Relaxed structures from a DFT study of a C dangling bond (backed by three Si) near the interface of SiO2 on the polar faces of 4H-SiC (model 3)

They can include metastable forms and reference structures, such as a clean host or a free molecule. Learned potentials proposed many of the starting structures, and made any amorphous part.

A reaction's end (C91H8O62Si119, charge +1, net moment 1 μB), relaxed in HSE06:
280
Lattice="11.0972 0 0 -0.4268 11.089 0 -0.2774 0.1456 26.3739" pbc="T T T"
C 4.117 4.487 0.602
C 3.26 7.485 0.588
C 8.03 0.792 0.674
C 5.024 1.527 0.7
C 1.952 2.174 0.745
C 10.133 3.016 0.73
C 7.136 3.769 0.684
C 1.161 5.204 0.738
C 9.294 6.06 0.674
C 5.499 9.651 0.685
C 0.034 0.051 0.752
C 0.323 8.164 0.799
C 8.505 8.988 0.815
C 2.404 10.41 0.834
C 6.277 6.71 0.907
Si 3.707 2.747 1.24
Si 9.769 1.25 1.287
Si 6.727 2.013 1.319
Si 5.824 4.968 1.309
Si 2.874 5.739 1.27
Si 4.977 7.96 1.308
Si 4.178 10.886 1.29
Si 0.738 3.487 1.351
Si 8.825 4.142 1.366
Si -0.051 6.443 1.382
Si 7.978 7.246 1.357
Si 2.026 8.661 1.383
Si 10.223 9.448 1.42
Si 7.163 10.189 1.373
Si 1.621 0.54 1.627
C 9.726 1.278 3.2
C 6.723 2.022 3.2
C 3.717 2.76 3.163
C 0.745 3.497 3.231
C 8.856 4.259 3.206
C 5.85 4.976 3.199
C 2.88 5.73 3.175
C -0.106 6.455 3.241
C 8.014 7.218 3.23
C 4.997 7.947 3.208
C 7.162 10.164 3.24
C 4.162 10.891 3.2
C 2.034 8.668 3.263
C 10.173 9.428 3.286
C 1.61 0.543 3.413
Si 8.432 2.5 3.842
Si 5.427 3.251 3.828
Si 2.459 4.001 3.835
Si 7.559 5.485 3.844
Si 4.576 6.219 3.838
Si 6.294 0.296 3.855
Si 3.339 1.049 3.893
Si 0.31 1.791 3.915
Si 10.575 4.736 3.871
Si 1.613 6.947 3.875
Si 9.725 7.703 3.885
Si 6.712 8.439 3.855
Si 3.734 9.176 3.873
Si 8.874 10.652 3.881
Si 0.764 9.888 3.954
C 6.298 0.294 5.739
C 8.435 2.518 5.727
C 5.438 3.255 5.717
C 2.46 4.001 5.73
C 7.575 5.476 5.727
C 4.583 6.217 5.726
C 6.719 8.428 5.739
C 3.326 1.046 5.771
C 0.318 1.788 5.785
C 10.57 4.74 5.75
C 1.607 6.951 5.758
C 9.718 7.695 5.765
C 3.735 9.175 5.758
C 0.758 9.902 5.819
C 8.866 10.649 5.763
Si 1.61 0.554 6.411
Si 9.712 1.285 6.386
Si 6.72 2.023 6.352
Si 3.738 2.773 6.374
Si 0.757 3.514 6.39
Si 8.861 4.246 6.36
Si 5.861 4.984 6.352
Si 2.885 5.721 6.379
Si -0.097 6.466 6.394
Si 8.005 7.202 6.371
Si 5.01 7.937 6.375
Si 2.038 8.67 6.416
Si 10.142 9.417 6.418
Si 7.154 10.149 6.375
Si 4.169 10.895 6.389
C 6.72 2.019 8.226
C 3.732 2.773 8.247
C 8.871 4.249 8.232
C 5.861 4.986 8.23
C 8.013 7.203 8.245
C 1.604 0.555 8.296
C 9.715 1.281 8.254
C 0.761 3.515 8.27
C 2.881 5.725 8.262
C -0.091 6.476 8.275
C 5.008 7.933 8.256
C 2.034 8.674 8.296
C 10.143 9.419 8.3
C 7.156 10.14 8.254
C 4.161 10.892 8.262
Si 7.155 3.754 8.833
Si 10.988 0.058 8.932
Si 8.007 0.782 8.861
Si 5.002 1.537 8.872
Si 2.04 2.283 8.922
Si 10.146 3.004 8.875
Si 4.151 4.49 8.889
Si 1.18 5.24 8.915
Si 9.299 5.98 8.881
Si 6.307 6.713 8.867
Si 3.305 7.439 8.925
Si 0.328 8.197 8.949
Si 8.442 8.915 8.922
Si 5.443 9.657 8.886
Si 2.457 10.402 8.92
C 8.002 0.769 10.727
C 4.992 1.536 10.749
C 10.147 2.993 10.747
C 7.161 3.756 10.69
C 6.317 6.716 10.738
C 10.981 0.067 10.836
C 2.044 2.291 10.823
C 4.143 4.491 10.775
C 1.175 5.244 10.807
C 9.318 5.985 10.759
C 3.297 7.434 10.827
C 8.454 8.905 10.828
C 5.441 9.65 10.764
C 2.453 10.408 10.807
C 0.335 8.212 10.861
Si 6.72 2.022 11.275
Si 8.879 4.248 11.304
Si 5.872 4.987 11.299
Si 1.604 0.562 11.437
Si 9.664 1.295 11.425
Si 0.737 3.519 11.409
Si 8.022 7.159 11.433
Si 5.022 7.919 11.387
Si 7.153 10.139 11.383
Si 4.171 10.893 11.389
Si 3.76 2.781 11.468
Si 2.871 5.704 11.475
Si -0.087 6.48 11.463
Si 2.049 8.699 11.492
Si 10.148 9.44 11.514
C 6.715 2.001 13.08
C 8.908 4.26 13.122
C 5.855 4.992 13.11
C 1.606 0.597 13.315
C 9.609 1.308 13.345
C 0.707 3.526 13.285
C 5.028 7.884 13.256
C 7.141 10.113 13.252
C 4.191 10.889 13.268
C 3.796 2.788 13.441
C 2.864 5.682 13.429
C -0.062 6.494 13.378
C 8.027 7.11 13.353
C 2.082 8.729 13.422
C 10.155 9.467 13.468
Si 6.326 0.338 13.764
Si 0.237 1.804 13.835
Si 8.28 2.661 13.846
Si 6.741 8.354 13.833
Si 3.361 1.03 13.913
Si 5.65 3.307 13.875
Si 10.511 4.768 13.885
Si 7.535 5.268 13.867
Si 4.633 6.142 13.857
Si 2.388 3.919 14.033
Si 1.651 7.004 14.032
Si 9.713 7.69 14.006
Si 3.858 9.166 13.956
Si 8.778 10.666 13.988
Si 0.808 10.001 14.062
C 7.162 3.735 15.087
O 6.459 0.562 15.377
O 0.089 1.878 15.445
O 3.422 0.847 15.533
O 10.201 4.841 15.515
O 4.857 5.935 15.466
H 9.694 7.662 15.487
O 6.71 8.251 15.455
O 4.236 9.145 15.583
O 8.462 10.676 15.62
O 2.049 3.641 15.661
O 1.773 7.207 15.666
O 1.014 10.254 15.705
H 7.165 3.729 16.172
Si 7.116 11.098 16.439
Si 1.014 2.656 16.509
Si 5.556 8.742 16.478
Si 2.397 0.176 16.587
Si 10.514 4.893 17.099
Si 4.711 6.047 17.061
Si 1.865 6.765 17.22
O 1.704 1.456 17.324
O 6.305 9.947 17.261
O 7.922 1.189 17.455
O 0.01 3.442 17.502
O 0.585 5.889 17.49
O 3.177 5.88 17.476
O 5.217 7.531 17.491
O 5.507 4.864 17.797
O 2.716 10.54 17.81
O 9.334 5.491 18.042
O 1.833 7.852 18.418
Si 7.614 1.659 18.945
O 7.042 3.167 18.987
Si 5.736 4.094 19.193
O 10.521 7.648 19.438
Si 2.594 10.53 19.422
Si 9.637 6.274 19.455
O 4.481 3.171 19.627
O 6.55 0.674 19.68
Si 0.924 8.218 19.718
O 9.007 1.603 19.772
O 1.177 9.825 19.846
O 3.85 9.614 19.912
O 8.193 6.688 20.032
O 3.082 0.933 20.066
O 6.012 5.199 20.339
O 10.417 5.186 20.387
O 5.887 7.85 20.542
Si 3.865 2.175 20.755
Si 6.787 6.536 20.794
Si 4.788 8.934 21.036
O 1.373 7.618 21.17
Si 6.296 0.596 21.286
Si 9.067 1.675 21.374
O 5.047 1.54 21.665
O 5.6 10.156 21.743
O 2.95 3.047 21.758
O 9.452 3.161 21.829
Si 10.377 4.476 21.828
O 10.128 0.636 22.003
O 7.62 1.229 21.976
O 2.82 5.702 22.096
O 3.819 8.146 22.054
Si 2.485 7.277 22.29
O 0.722 4.14 22.443
O 7.127 6.34 22.38
Si 2.322 4.254 22.614
O 9.66 5.504 22.835
O 8.744 9.629 23.275
Si 8.271 5.98 23.439
Si 9.502 11.052 23.443
O 2.039 7.581 23.863
O -0.13 11.023 24.124
O 2.727 4.198 24.204
O 8.685 7.273 24.309
Si 8.061 8.735 24.43
O 9.032 0.814 24.479
O 5.293 4.132 24.615
O 7.796 4.941 24.58
O 6.464 8.607 24.571
O 7.163 2.435 24.672
O 3.967 9.113 24.699
O 5.966 11.097 24.684
O 4.112 6.411 24.791
Si 3.184 7.727 25.046
Si 3.928 4.829 25.104
Si 7.596 0.988 25.19
Si 6.76 3.874 25.198
Si 5.389 9.669 25.206
Si 0.819 0.394 25.567
O 1.354 1.967 25.723
O 8.568 9.394 25.812
O 1.739 10.555 25.804
H 4.753 1.65 25.976
H 9.878 3.172 26.007
H 0.838 5.342 26.015
H 9.279 6.776 26.127
H 0.064 8.33 26.076
H 8.692 5.483 26.251
